Relaxed structures from a DFT study of the reaction O-BCl2* + H2O + H2O → O-BCl(OH)* + HCl + H2O (co-reactant's ligand exchange; following O-H* + BCl3 → O-BCl2* + HCl; the grafted B is bonded to one O of the surface) on α-cristobalite SiO2(101) with 4.9 single silanols per nm²

They can include metastable forms and reference structures, such as a clean host or a free molecule. Learned potentials proposed many of the starting structures, and made any amorphous part.

A slab (BCl2H19O66Si32), relaxed in r2SCAN+rVV10 with the first 40 atoms held:
120
Lattice="12.8567 0 0 -2.0524 12.6918 0 0 0 22.5" pbc="T T F"
H 7.08 2.814 6
H 3.353 5.987 6
H -0.375 9.16 6
H 8.755 12.333 6
H 1.73 0.184 6.474
H 10.859 3.357 6.474
H 7.132 6.53 6.474
H 3.405 9.703 6.474
O 5.86 1.102 7.332
O 2.133 4.275 7.332
O 11.262 7.448 7.332
O 7.535 10.621 7.332
Si 6.589 2.542 7.355
Si 2.862 5.715 7.355
Si -0.866 8.888 7.355
Si 8.264 12.061 7.355
Si 2.254 0.295 7.843
O 9.267 0.518 7.774
Si 11.383 3.467 7.843
O 5.539 3.691 7.774
Si 7.656 6.64 7.843
O 1.812 6.864 7.774
Si 3.929 9.813 7.843
O 10.941 10.037 7.774
O 0 2.816 7.898
O 9.129 5.989 7.898
O 5.402 9.162 7.898
O 1.675 12.335 7.898
Si 5.232 0.017 8.345
O 2.383 1.84 8.29
Si 1.505 3.19 8.345
O 11.512 5.013 8.29
Si 10.634 6.363 8.345
O 7.785 8.186 8.29
Si 6.907 9.536 8.345
O 4.058 11.358 8.29
O 7.806 2.577 8.414
O 4.078 5.75 8.414
O 0.351 8.923 8.414
O 9.481 12.096 8.414
Si 1.648 8.066 8.844
Si 9.108 1.721 8.852
O 10.408 2.678 8.863
Si 5.377 4.891 8.855
O 6.68 5.847 8.863
O 2.954 9.016 8.868
Si 10.778 11.237 8.853
O -0.774 12.19 8.864
O 5.245 0.653 9.829
O 1.542 3.836 9.819
O 10.677 7.005 9.823
O 6.915 10.166 9.831
O 1.426 7.479 10.336
O 10.562 10.663 10.346
O 8.939 1.153 10.354
O 5.186 4.325 10.357
O 0.152 2.119 11.231
O 9.246 5.318 11.224
Si 4.615 0.391 11.291
Si 0.905 3.551 11.267
Si 10.022 6.738 11.267
O 5.526 8.483 11.286
Si 6.298 9.908 11.297
O 1.795 11.654 11.251
O -0.139 4.738 11.613
O 9.001 7.93 11.624
O 3.589 1.578 11.668
O 5.275 11.097 11.676
Si 1.952 7.667 11.847
Si 9.445 1.357 11.881
Si 5.686 4.506 11.889
Si 11.087 10.833 11.871
O 3.418 7.037 12.044
O -0.295 10.194 12.015
O 10.918 0.747 12.11
O 7.169 3.903 12.086
O 9.557 2.92 12.277
O 5.796 6.065 12.301
O 2.066 9.215 12.282
Si 1.229 10.603 12.347
O -1.631 12.39 12.275
O 5.806 0.421 12.383
Si 12.47 1.091 12.375
O 2.071 3.604 12.38
Si 8.706 4.288 12.359
O 11.195 6.744 12.387
Si 4.947 7.434 12.38
O 7.483 9.933 12.393
Si -0.357 5.866 12.747
O 8.398 0.576 12.83
Si 3.371 2.729 12.794
O 4.665 3.7 12.847
O 0.934 6.862 12.84
Si 8.786 9.057 12.772
O 10.068 10.041 12.842
Si 5.078 12.269 12.77
O -0.165 1.792 13.828
O 8.889 4.996 13.818
O 1.437 11.293 13.779
O 4.994 8.101 13.862
H 0.727 1.718 14.2
O 2.966 2.105 14.228
H 9.758 4.9 14.227
O -0.649 5.186 14.195
O 8.453 8.342 14.191
O 4.857 11.544 14.214
H -0.315 4.294 14.342
H 8.719 7.423 14.3
H 5.862 8.257 14.255
H 1.636 7.21 14.601
H 3.511 1.437 14.676
H 3.676 10.159 14.676
H 4.461 12.098 14.907
B 1.755 10.971 15.099
H 2.595 8.944 15.192
O 2.877 9.95 15.208
O 1.989 7.624 15.406
H 1.208 7.885 15.914
Cl 2.424 12.531 15.968
Cl 0.333 10.266 16.058

A slab (BCl2H19O66Si32), relaxed in r2SCAN+rVV10 with the first 40 atoms held:
120
Lattice="12.8567 0 0 -2.0524 12.6918 0 0 0 22.5" pbc="T T F"
H 7.08 2.814 6
H 3.353 5.987 6
H -0.375 9.16 6
H 8.755 12.333 6
H 1.73 0.184 6.474
H 10.859 3.357 6.474
H 7.132 6.53 6.474
H 3.405 9.703 6.474
O 5.86 1.102 7.332
O 2.133 4.275 7.332
O 11.262 7.448 7.332
O 7.535 10.621 7.332
Si 6.589 2.542 7.355
Si 2.862 5.715 7.355
Si -0.866 8.888 7.355
Si 8.264 12.061 7.355
Si 2.254 0.295 7.843
O 9.267 0.518 7.774
Si 11.383 3.467 7.843
O 5.539 3.691 7.774
Si 7.656 6.64 7.843
O 1.812 6.864 7.774
Si 3.929 9.813 7.843
O 10.941 10.037 7.774
O 0 2.816 7.898
O 9.129 5.989 7.898
O 5.402 9.162 7.898
O 1.675 12.335 7.898
Si 5.232 0.017 8.345
O 2.383 1.84 8.29
Si 1.505 3.19 8.345
O 11.512 5.013 8.29
Si 10.634 6.363 8.345
O 7.785 8.186 8.29
Si 6.907 9.536 8.345
O 4.058 11.358 8.29
O 7.806 2.577 8.414
O 4.078 5.75 8.414
O 0.351 8.923 8.414
O 9.481 12.096 8.414
Si 10.777 11.24 8.842
Si 9.103 1.718 8.85
O 10.408 2.672 8.864
Si 5.378 4.893 8.851
O 6.682 5.846 8.864
Si 1.65 8.066 8.853
O 2.955 9.018 8.863
O -0.775 12.191 8.867
O 5.268 0.655 9.828
O 1.535 3.805 9.838
O 10.654 6.985 9.837
O 6.963 10.168 9.822
O 8.893 1.134 10.339
O 5.174 4.329 10.35
O 10.551 10.661 10.334
O 1.45 7.514 10.359
O 5.543 8.478 11.244
O 1.819 11.626 11.195
Si 4.636 0.361 11.282
O 0.093 2.133 11.27
Si 0.905 3.534 11.295
O 9.282 5.289 11.294
Si 10.043 6.715 11.305
Si 6.32 9.898 11.27
O 5.298 11.095 11.607
O 3.606 1.548 11.66
O -0.112 4.735 11.661
O 9.031 7.916 11.687
Si -1.747 10.84 11.834
Si 9.414 1.296 11.862
Si 5.704 4.5 11.871
Si 1.986 7.696 11.879
O 10.888 0.648 12.015
O 7.173 3.857 12.027
O 3.457 7.064 12.037
O -0.284 10.189 11.977
O 9.56 2.854 12.27
O 5.817 6.053 12.301
O 2.091 9.247 12.321
Si 1.238 10.619 12.327
O -1.629 12.388 12.284
O 5.8 0.363 12.404
Si 12.41 1.059 12.358
O 2.066 3.516 12.416
Si 8.702 4.223 12.376
O 11.23 6.724 12.405
Si 4.994 7.439 12.368
O 7.49 9.907 12.384
O 8.39 0.516 12.834
Si 3.411 2.7 12.783
O 4.681 3.695 12.83
Si -0.292 5.892 12.773
O 0.971 6.89 12.849
Si 8.808 9.072 12.797
O 10.09 10.079 12.848
Si 5.072 12.197 12.773
O 1.373 11.421 13.705
O 5.243 8.061 13.847
O -0.222 1.609 13.869
O 8.772 4.841 13.872
H 4.978 8.972 14.03
H 12.413 2.521 14.086
H 9.634 5.049 14.244
O -0.513 5.131 14.202
O 4.882 11.377 14.154
O 3.151 2.046 14.253
O 8.687 8.503 14.304
H 10.233 10.897 14.543
H 7.844 8.11 14.553
H 3.904 1.667 14.731
H 1.993 0.656 14.765
H 4.204 11.678 14.781
H -0.161 5.55 14.991
B 1.025 11.552 15.045
H -1.107 12.066 15.212
O -0.147 12.491 15.239
O 10.519 11.318 15.373
Cl 0.552 9.954 15.868
H 10.794 10.578 15.931
Cl 2.462 12.387 15.984

A slab (BCl2H19O66Si32), relaxed in r2SCAN+rVV10 with the first 40 atoms held:
120
Lattice="12.8567 0 0 -2.0524 12.6918 0 0 0 22.5" pbc="T T F"
H 7.08 2.814 6
H 3.353 5.987 6
H -0.375 9.16 6
H 8.755 12.333 6
H 1.73 0.184 6.474
H 10.859 3.357 6.474
H 7.132 6.53 6.474
H 3.405 9.703 6.474
O 5.86 1.102 7.332
O 2.133 4.275 7.332
O 11.262 7.448 7.332
O 7.535 10.621 7.332
Si 6.589 2.542 7.355
Si 2.862 5.715 7.355
Si -0.866 8.888 7.355
Si 8.264 12.061 7.355
Si 2.254 0.295 7.843
O 9.267 0.518 7.774
Si 11.383 3.467 7.843
O 5.539 3.691 7.774
Si 7.656 6.64 7.843
O 1.812 6.864 7.774
Si 3.929 9.813 7.843
O 10.941 10.037 7.774
O 0 2.816 7.898
O 9.129 5.989 7.898
O 5.402 9.162 7.898
O 1.675 12.335 7.898
Si 5.232 0.017 8.345
O 2.383 1.84 8.29
Si 1.505 3.19 8.345
O 11.512 5.013 8.29
Si 10.634 6.363 8.345
O 7.785 8.186 8.29
Si 6.907 9.536 8.345
O 4.058 11.358 8.29
O 7.806 2.577 8.414
O 4.078 5.75 8.414
O 0.351 8.923 8.414
O 9.481 12.096 8.414
Si 1.649 8.064 8.849
Si 10.777 11.243 8.833
Si 9.108 1.717 8.857
O 10.407 2.677 8.863
Si 5.377 4.891 8.858
O 6.681 5.846 8.864
O 2.953 9.018 8.865
O -0.772 12.19 8.868
O 5.268 0.671 9.822
O 1.517 3.829 9.824
O 10.643 7 9.829
O 6.942 10.153 9.837
O 1.438 7.477 10.337
O 10.526 10.667 10.318
O 8.968 1.117 10.352
O 5.186 4.323 10.36
O 1.875 11.607 11.181
Si 4.656 0.361 11.282
O 0.185 2.089 11.268
Si 0.913 3.539 11.286
O 9.298 5.271 11.268
Si 10.037 6.706 11.294
O 5.567 8.449 11.284
Si 6.333 9.874 11.302
O 3.6 1.514 11.688
O -0.135 4.698 11.688
O 8.996 7.875 11.701
O 5.31 11.056 11.687
Si -1.714 10.802 11.796
Si 9.472 1.294 11.885
Si 5.712 4.472 11.889
Si 1.989 7.636 11.851
O -0.249 10.139 11.851
O 7.193 3.855 12.047
O 3.462 7.005 11.988
O 10.957 0.684 12.119
Si 1.264 10.559 12.25
O 9.578 2.855 12.274
O 5.817 6.021 12.335
O 2.123 9.196 12.262
O -1.563 12.34 12.284
O 5.835 0.383 12.386
Si 12.506 1.041 12.384
O 2.107 3.578 12.368
Si 8.726 4.224 12.375
O 11.234 6.756 12.378
Si 4.981 7.398 12.379
O 7.524 9.894 12.402
O 8.437 0.498 12.834
Si 3.395 2.691 12.787
O 4.702 3.639 12.843
Si -0.326 5.884 12.779
O 0.976 6.838 12.825
Si 8.854 9.069 12.78
O 10.158 10.024 12.811
Si 5.092 12.214 12.8
O 1.316 11.327 13.659
O -0.106 1.642 13.877
O 8.845 4.875 13.855
O 5.169 8.005 13.871
H 0.816 1.822 14.122
H 4.828 8.883 14.079
O 2.946 2.089 14.225
H 9.731 4.957 14.229
O -0.697 5.282 14.244
O 4.855 11.483 14.225
O 8.805 8.534 14.321
H -0.881 11.971 14.493
H -0.172 4.556 14.592
H 8.047 8.015 14.607
H 3.471 1.433 14.712
H 4.144 11.799 14.799
B 0.977 11.123 14.994
O -0.514 11.418 15.201
H 10.204 9.171 15.31
H -1.166 10.584 15.43
Cl 1.256 9.397 15.625
O 10.967 9.484 15.838
H -1.242 8.767 15.857
Cl 1.961 12.355 16.04

A slab (BCl2H19O66Si32), relaxed in r2SCAN+rVV10 with the first 40 atoms held:
120
Lattice="12.8567 0 0 -2.0524 12.6918 0 0 0 22.5" pbc="T T F"
H 7.08 2.814 6
H 3.353 5.987 6
H -0.375 9.16 6
H 8.755 12.333 6
H 1.73 0.184 6.474
H 10.859 3.357 6.474
H 7.132 6.53 6.474
H 3.405 9.703 6.474
O 5.86 1.102 7.332
O 2.133 4.275 7.332
O 11.262 7.448 7.332
O 7.535 10.621 7.332
Si 6.589 2.542 7.355
Si 2.862 5.715 7.355
Si -0.866 8.888 7.355
Si 8.264 12.061 7.355
Si 2.254 0.294 7.843
O 9.266 0.518 7.774
Si 11.383 3.467 7.843
O 5.539 3.691 7.774
Si 7.656 6.64 7.843
O 1.812 6.864 7.774
Si 3.929 9.813 7.843
O 10.942 10.037 7.774
O 0 2.816 7.898
O 9.129 5.989 7.898
O 5.402 9.162 7.898
O 1.675 12.335 7.898
Si 5.232 0.017 8.345
O 2.383 1.84 8.29
Si 1.505 3.19 8.345
O 11.512 5.013 8.29
Si 10.634 6.363 8.345
O 7.785 8.186 8.29
Si 6.907 9.536 8.345
O 4.058 11.358 8.29
O 7.806 2.577 8.414
O 4.078 5.75 8.414
O 0.351 8.923 8.414
O 9.48 12.096 8.414
Si 10.776 11.24 8.842
Si 9.103 1.718 8.851
O 10.408 2.671 8.864
Si 5.377 4.893 8.852
O 6.682 5.846 8.864
Si 1.651 8.067 8.853
O 2.955 9.018 8.864
O -0.775 12.191 8.868
O 5.269 0.655 9.828
O 1.538 3.805 9.838
O 10.656 6.983 9.838
O 6.963 10.169 9.822
O 8.894 1.134 10.34
O 10.546 10.663 10.334
O 5.173 4.33 10.35
O 1.449 7.517 10.359
O 5.548 8.474 11.244
O 1.825 11.622 11.197
Si 4.639 0.358 11.283
O 0.098 2.127 11.265
Si 0.907 3.53 11.292
O 9.28 5.286 11.291
Si 10.044 6.71 11.306
Si 6.323 9.895 11.271
O 5.3 11.09 11.612
O 3.607 1.543 11.662
O -0.112 4.729 11.657
O 9.035 7.911 11.69
Si -1.746 10.839 11.832
Si 9.416 1.294 11.863
Si 5.702 4.498 11.872
Si 1.986 7.695 11.878
O 10.89 0.649 12.015
O 7.171 3.855 12.028
O 3.458 7.064 12.032
O -0.283 10.187 11.965
O 9.558 2.853 12.273
O 5.816 6.05 12.305
O 2.089 9.244 12.326
Si 1.236 10.616 12.326
O -1.629 12.385 12.287
O 5.804 0.362 12.405
Si 12.413 1.058 12.357
O 2.067 3.512 12.416
Si 8.7 4.222 12.376
O 11.229 6.711 12.409
Si 4.995 7.437 12.367
O 7.496 9.904 12.383
O 8.394 0.511 12.834
Si 3.411 2.695 12.784
O 4.679 3.692 12.83
Si -0.289 5.884 12.772
O 0.972 6.884 12.846
Si 8.812 9.069 12.798
O 10.095 10.074 12.848
Si 5.075 12.194 12.776
O 1.359 11.422 13.702
O 5.239 8.061 13.846
O -0.216 1.617 13.864
O 8.768 4.845 13.87
H 4.974 8.972 14.028
H 12.421 2.53 14.076
O -0.505 5.125 14.203
H 9.627 5.066 14.239
O 4.883 11.377 14.158
O 3.149 2.043 14.255
O 8.689 8.506 14.308
H 10.243 10.889 14.522
H 7.85 8.103 14.554
H 3.901 1.657 14.73
H 1.987 0.654 14.77
H 4.2 11.678 14.782
H -0.103 5.517 14.981
B 1.016 11.548 15.044
H -1.113 12.067 15.213
O -0.154 12.489 15.244
O 10.487 11.349 15.345
Cl 0.544 9.953 15.864
H 10.679 10.638 15.969
Cl 2.458 12.385 15.979

A slab (BCl2H15O64Si32), relaxed in r2SCAN+rVV10 with the first 40 atoms held:
114
Lattice="12.8567 0 0 -2.0524 12.6918 0 0 0 22.5" pbc="T T F"
H 7.08 2.814 6
H 3.353 5.987 6
H -0.375 9.16 6
H 8.755 12.333 6
H 1.73 0.184 6.474
H 10.859 3.357 6.474
H 7.132 6.53 6.474
H 3.405 9.703 6.474
O 5.86 1.102 7.332
O 2.133 4.275 7.332
O 11.262 7.448 7.332
O 7.535 10.621 7.332
Si 6.589 2.542 7.355
Si 2.862 5.715 7.355
Si -0.866 8.888 7.355
Si 8.264 12.061 7.355
Si 2.254 0.294 7.843
O 9.266 0.518 7.774
Si 11.383 3.467 7.843
O 5.539 3.691 7.774
Si 7.656 6.64 7.843
O 1.812 6.864 7.774
Si 3.929 9.813 7.843
O 10.942 10.037 7.774
O 0 2.816 7.898
O 9.129 5.989 7.898
O 5.402 9.162 7.898
O 1.675 12.335 7.898
Si 5.232 0.017 8.345
O 2.383 1.84 8.29
Si 1.505 3.19 8.345
O 11.512 5.013 8.29
Si 10.634 6.363 8.345
O 7.785 8.186 8.29
Si 6.907 9.536 8.345
O 4.058 11.358 8.29
O 7.806 2.577 8.414
O 4.078 5.75 8.414
O 0.351 8.923 8.414
O 9.48 12.096 8.414
Si 1.648 8.064 8.85
Si 10.779 11.239 8.848
Si 9.105 1.718 8.851
O 10.408 2.673 8.863
Si 5.378 4.894 8.852
O 6.68 5.848 8.864
O 2.951 9.02 8.866
O -0.772 12.191 8.865
O 5.253 0.633 9.841
O 1.546 3.825 9.826
O 10.643 7.004 9.826
O 6.95 10.168 9.825
O 8.902 1.137 10.342
O 1.431 7.486 10.342
O 10.58 10.662 10.342
O 5.187 4.333 10.355
O 0.079 2.16 11.224
Si 4.623 0.406 11.304
Si 0.879 3.566 11.268
O 9.244 5.348 11.293
Si 10.014 6.772 11.294
O 5.469 8.533 11.253
Si 6.296 9.927 11.274
O 1.772 11.683 11.301
O -0.131 4.774 11.609
O 5.294 11.151 11.595
O 3.61 1.612 11.652
O 9.003 7.976 11.653
Si 9.415 1.345 11.865
Si 5.7 4.544 11.878
Si 1.952 7.65 11.865
Si 11.076 10.87 11.866
O 3.429 7.034 12.028
O 10.884 0.705 12.056
O 7.161 3.901 12.083
O -0.314 10.216 12.068
O 9.549 2.908 12.234
O -1.619 12.437 12.233
Si 12.418 1.102 12.341
O 5.815 6.104 12.278
O 2.071 9.218 12.267
Si 1.223 10.578 12.335
O 5.784 0.4 12.43
O 2.034 3.554 12.4
Si 8.701 4.277 12.388
O 11.208 6.789 12.383
Si 4.953 7.465 12.361
O 7.442 9.918 12.407
O 8.377 0.578 12.839
Si 3.391 2.764 12.773
O 4.653 3.768 12.84
Si -0.358 5.895 12.758
O 0.932 6.872 12.845
Si 8.788 9.105 12.805
O 10.04 10.127 12.843
Si 5.077 12.247 12.763
O -0.263 1.786 13.81
O 1.487 11.201 13.829
O 8.822 4.883 13.884
O 5.165 8.069 13.852
H 4.995 9.005 14.015
O 4.894 11.413 14.146
O 3.127 2.085 14.23
H 9.703 5.079 14.223
O -0.701 5.177 14.174
H 0.499 1.508 14.33
H -0.385 4.276 14.303
O 8.669 8.471 14.282
H 7.894 7.936 14.475
H 4.266 11.737 14.802
H 3.851 2.051 14.859
B 1.06 11.704 14.973
Cl -0.63 11.771 15.435
Cl 2.27 12.298 16.14

A slab (BCl2H15O64Si32), relaxed in r2SCAN+rVV10 with the first 40 atoms held:
114
Lattice="12.8567 0 0 -2.0524 12.6918 0 0 0 22.5" pbc="T T F"
H 7.08 2.814 6
H 3.353 5.987 6
H -0.375 9.16 6
H 8.755 12.333 6
H 1.73 0.184 6.474
H 10.859 3.357 6.474
H 7.132 6.53 6.474
H 3.405 9.703 6.474
O 5.86 1.102 7.332
O 2.133 4.275 7.332
O 11.262 7.448 7.332
O 7.535 10.621 7.332
Si 6.589 2.542 7.355
Si 2.862 5.715 7.355
Si -0.866 8.888 7.355
Si 8.264 12.061 7.355
Si 2.254 0.294 7.843
O 9.266 0.518 7.774
Si 11.383 3.467 7.843
O 5.539 3.691 7.774
Si 7.656 6.64 7.843
O 1.812 6.864 7.774
Si 3.929 9.813 7.843
O 10.942 10.037 7.774
O 0 2.816 7.898
O 9.129 5.989 7.898
O 5.402 9.162 7.898
O 1.675 12.335 7.898
Si 5.232 0.017 8.345
O 2.383 1.84 8.29
Si 1.505 3.19 8.345
O 11.512 5.013 8.29
Si 10.634 6.363 8.345
O 7.785 8.186 8.29
Si 6.907 9.536 8.345
O 4.058 11.358 8.29
O 7.806 2.577 8.414
O 4.078 5.75 8.414
O 0.351 8.923 8.414
O 9.48 12.096 8.414
Si 9.102 1.718 8.849
Si 1.649 8.065 8.847
O 10.409 2.669 8.865
Si 5.378 4.893 8.851
O 6.681 5.847 8.864
O 2.952 9.02 8.867
Si 10.777 11.24 8.851
O -0.772 12.189 8.865
O 5.265 0.649 9.834
O 1.543 3.803 9.837
O 10.662 6.987 9.835
O 6.957 10.169 9.825
O 8.869 1.136 10.335
O 5.179 4.324 10.346
O 1.445 7.491 10.345
O 10.563 10.674 10.346
O 5.548 8.463 11.237
O 1.836 11.644 11.249
Si 4.659 0.382 11.302
O 0.156 2.112 11.302
Si 0.932 3.529 11.301
O 9.309 5.262 11.271
Si 10.047 6.701 11.299
Si 6.339 9.876 11.28
O 5.3 11.057 11.646
O 3.633 1.555 11.706
O -0.106 4.72 11.65
O 9.014 7.876 11.686
Si 9.442 1.287 11.84
O 10.91 0.63 11.927
Si 5.727 4.491 11.861
Si 1.998 7.65 11.854
Si 11.093 10.832 11.866
O 7.195 3.84 12.001
O 3.471 7.024 12.004
O -0.278 10.194 11.978
O 9.583 2.839 12.268
O 5.85 6.046 12.288
Si 5.004 7.414 12.349
O 2.108 9.211 12.283
Si 1.247 10.569 12.289
O -1.634 12.373 12.327
O 5.837 0.367 12.411
Si 12.41 1.048 12.373
O 2.107 3.565 12.408
Si 8.722 4.207 12.358
O 11.235 6.703 12.402
O 7.503 9.875 12.393
O 8.429 0.504 12.831
Si 3.427 2.725 12.817
O 4.712 3.706 12.834
Si -0.288 5.872 12.766
O 0.984 6.867 12.842
Si 8.824 9.034 12.812
O 10.107 10.013 12.838
Si 5.109 12.198 12.771
O 5.21 8.031 13.838
O 1.44 11.276 13.761
O 12.48 1.633 13.877
O 8.775 4.836 13.851
H 12.384 2.576 14.037
H 5.002 8.958 14.001
O -0.512 5.124 14.201
H 9.629 5.069 14.226
O 4.905 11.387 14.168
O 3.141 2.133 14.291
O 8.675 8.424 14.299
H 7.866 7.94 14.49
H 3.752 1.512 14.694
H 4.522 11.838 14.924
H -0.016 5.442 14.958
B 1.092 11.105 15.031
Cl -0.115 9.946 15.543
Cl 1.908 12.098 16.255

A slab (BClH16O65Si32), relaxed in r2SCAN+rVV10 with the first 40 atoms held:
115
Lattice="12.8567 0 0 -2.0524 12.6918 0 0 0 22.5" pbc="T T F"
H 7.08 2.814 6
H 3.353 5.987 6
H -0.375 9.16 6
H 8.755 12.333 6
H 1.73 0.184 6.474
H 10.859 3.357 6.474
H 7.132 6.53 6.474
H 3.405 9.703 6.474
O 5.86 1.102 7.332
O 2.133 4.275 7.332
O 11.262 7.448 7.332
O 7.535 10.621 7.332
Si 6.589 2.542 7.355
Si 2.862 5.715 7.355
Si -0.866 8.888 7.355
Si 8.264 12.061 7.355
Si 2.254 0.295 7.843
O 9.267 0.518 7.774
Si 11.383 3.467 7.843
O 5.539 3.691 7.774
Si 7.656 6.64 7.843
O 1.812 6.864 7.774
Si 3.929 9.813 7.843
O 10.941 10.037 7.774
O 0 2.816 7.898
O 9.129 5.989 7.898
O 5.402 9.162 7.898
O 1.675 12.335 7.898
Si 5.232 0.017 8.345
O 2.383 1.84 8.29
Si 1.505 3.19 8.345
O 11.512 5.013 8.29
Si 10.634 6.363 8.345
O 7.785 8.186 8.29
Si 6.907 9.536 8.345
O 4.058 11.358 8.29
O 7.806 2.577 8.414
O 4.078 5.75 8.414
O 0.351 8.923 8.414
O 9.481 12.096 8.414
Si 9.111 1.723 8.846
Si 1.645 8.064 8.846
Si 10.775 11.237 8.849
O 10.409 2.681 8.861
Si 5.378 4.892 8.856
O 6.68 5.848 8.863
O 2.952 9.016 8.868
O -0.772 12.185 8.866
O 1.544 3.84 9.815
O 10.686 7.015 9.816
O 6.914 10.155 9.837
O 5.256 0.597 9.861
O 8.956 1.151 10.342
O 1.397 7.49 10.336
O 10.529 10.663 10.337
O 5.195 4.328 10.36
O 0.2 2.07 11.206
O 9.23 5.321 11.178
Si 4.648 0.332 11.334
Si 0.911 3.523 11.259
Si 10.021 6.731 11.251
O 5.504 8.488 11.291
Si 6.297 9.905 11.307
O 1.8 11.603 11.309
O -0.162 4.674 11.622
O 9.001 7.922 11.606
O 3.629 1.53 11.707
O 5.301 11.112 11.696
Si 9.469 1.377 11.862
Si 5.698 4.508 11.892
Si 1.919 7.598 11.858
Si 11.059 10.808 11.857
O 3.402 6.988 11.974
O -0.329 10.135 11.957
O 10.937 0.752 12.095
O 7.181 3.909 12.092
O 9.592 2.944 12.236
Si 8.724 4.298 12.335
O 5.791 6.069 12.31
O 2.042 9.15 12.338
Si 1.18 10.52 12.328
O -1.624 12.355 12.285
Si 12.492 1.071 12.361
O 2.091 3.577 12.358
O 11.184 6.71 12.376
Si 4.908 7.42 12.354
O 7.475 9.894 12.409
O 5.79 0.307 12.479
O 8.406 0.637 12.805
Si 3.39 2.716 12.789
O 4.681 3.689 12.846
Si -0.382 5.813 12.752
O 0.912 6.786 12.825
Si 8.784 9.022 12.778
O 10.056 10.023 12.845
Si 5.147 12.262 12.841
O -0.137 1.787 13.807
O 8.928 5.019 13.785
O 4.852 8.088 13.838
O 1.238 11.16 13.83
H 0.764 1.75 14.161
O 2.964 2.122 14.237
H 9.815 4.949 14.165
O -0.742 5.114 14.175
H 8.694 7.344 14.25
O 8.498 8.286 14.192
H -0.409 4.221 14.323
H 5.68 8.313 14.276
O 5.18 11.687 14.338
H 3.07 9.404 14.419
H 3.495 1.461 14.698
H 4.529 11.06 14.679
B 2.061 11.057 14.891
O 3.004 10.102 15.09
Cl 1.968 12.315 16.141

A slab (BClH16O65Si32), relaxed in r2SCAN+rVV10 with the first 40 atoms held:
115
Lattice="12.8567 0 0 -2.0524 12.6918 0 0 0 22.5" pbc="T T F"
H 7.08 2.814 6
H 3.353 5.987 6
H -0.375 9.16 6
H 8.755 12.333 6
H 1.73 0.184 6.474
H 10.859 3.357 6.474
H 7.132 6.53 6.474
H 3.405 9.703 6.474
O 5.86 1.102 7.332
O 2.133 4.275 7.332
O 11.262 7.448 7.332
O 7.535 10.621 7.332
Si 6.589 2.542 7.355
Si 2.862 5.715 7.355
Si -0.866 8.888 7.355
Si 8.264 12.061 7.355
Si 2.254 0.294 7.843
O 9.266 0.518 7.774
Si 11.383 3.467 7.843
O 5.539 3.691 7.774
Si 7.656 6.64 7.843
O 1.812 6.864 7.774
Si 3.929 9.813 7.843
O 10.942 10.037 7.774
O 0 2.816 7.898
O 9.129 5.989 7.898
O 5.402 9.162 7.898
O 1.675 12.335 7.898
Si 5.232 0.017 8.345
O 2.383 1.84 8.29
Si 1.505 3.19 8.345
O 11.512 5.013 8.29
Si 10.634 6.363 8.345
O 7.785 8.186 8.29
Si 6.907 9.536 8.345
O 4.058 11.358 8.29
O 7.806 2.577 8.414
O 4.078 5.75 8.414
O 0.351 8.923 8.414
O 9.48 12.096 8.414
Si 10.775 11.238 8.848
Si 9.108 1.719 8.853
O 10.408 2.677 8.863
Si 5.378 4.892 8.855
O 6.68 5.847 8.863
Si 1.651 8.065 8.854
O 2.952 9.021 8.864
O -0.774 12.187 8.866
O 5.243 0.644 9.835
O 1.526 3.83 9.823
O 10.664 7.007 9.822
O 6.932 10.178 9.822
O 10.533 10.658 10.336
O 8.935 1.146 10.353
O 5.191 4.326 10.357
O 1.464 7.499 10.358
O 0.104 2.141 11.245
O 9.211 5.33 11.222
O 5.478 8.505 11.227
Si 4.596 0.4 11.292
Si 0.869 3.57 11.268
Si 9.991 6.748 11.259
Si 6.263 9.923 11.262
O 1.742 11.678 11.252
O -0.162 4.767 11.609
O 8.966 7.947 11.597
O 5.246 11.126 11.605
O 3.588 1.606 11.658
Si 9.409 1.357 11.889
Si 5.67 4.531 11.893
Si 1.933 7.69 11.897
Si 11.035 10.841 11.861
O -0.35 10.195 12.018
O 10.881 0.75 12.148
O 7.145 3.925 12.131
O 3.41 7.099 12.142
O 9.523 2.923 12.265
O 5.784 6.096 12.277
O 2.031 9.257 12.295
Si 1.169 10.613 12.324
O -1.668 12.397 12.257
O 5.757 0.389 12.415
Si 12.436 1.102 12.383
O 2.034 3.606 12.386
Si 8.692 4.3 12.369
O 11.15 6.765 12.388
Si 4.957 7.478 12.377
O 7.424 9.937 12.388
Si -0.39 5.897 12.748
Si 8.735 9.064 12.748
O 8.348 0.58 12.825
Si 3.351 2.752 12.786
O 4.63 3.743 12.845
O 0.886 6.889 12.834
O 10.011 10.056 12.836
Si 5.048 12.244 12.766
O -0.17 1.771 13.846
O 8.919 5 13.825
O 5.178 8.186 13.829
O 1.277 11.342 13.772
H 0.746 1.758 14.161
O 2.966 2.112 14.221
H 9.821 4.95 14.17
O -0.748 5.191 14.171
H 6.082 8.16 14.173
O 8.382 8.337 14.161
O 4.833 11.534 14.207
H 8.73 7.449 14.302
H 4.927 10.576 14.259
H -0.33 4.348 14.371
H 3.5 1.417 14.639
B 1.915 11.375 14.952
O 2.093 12.594 15.535
Cl 2.422 9.894 15.784
H 2.601 12.562 16.35
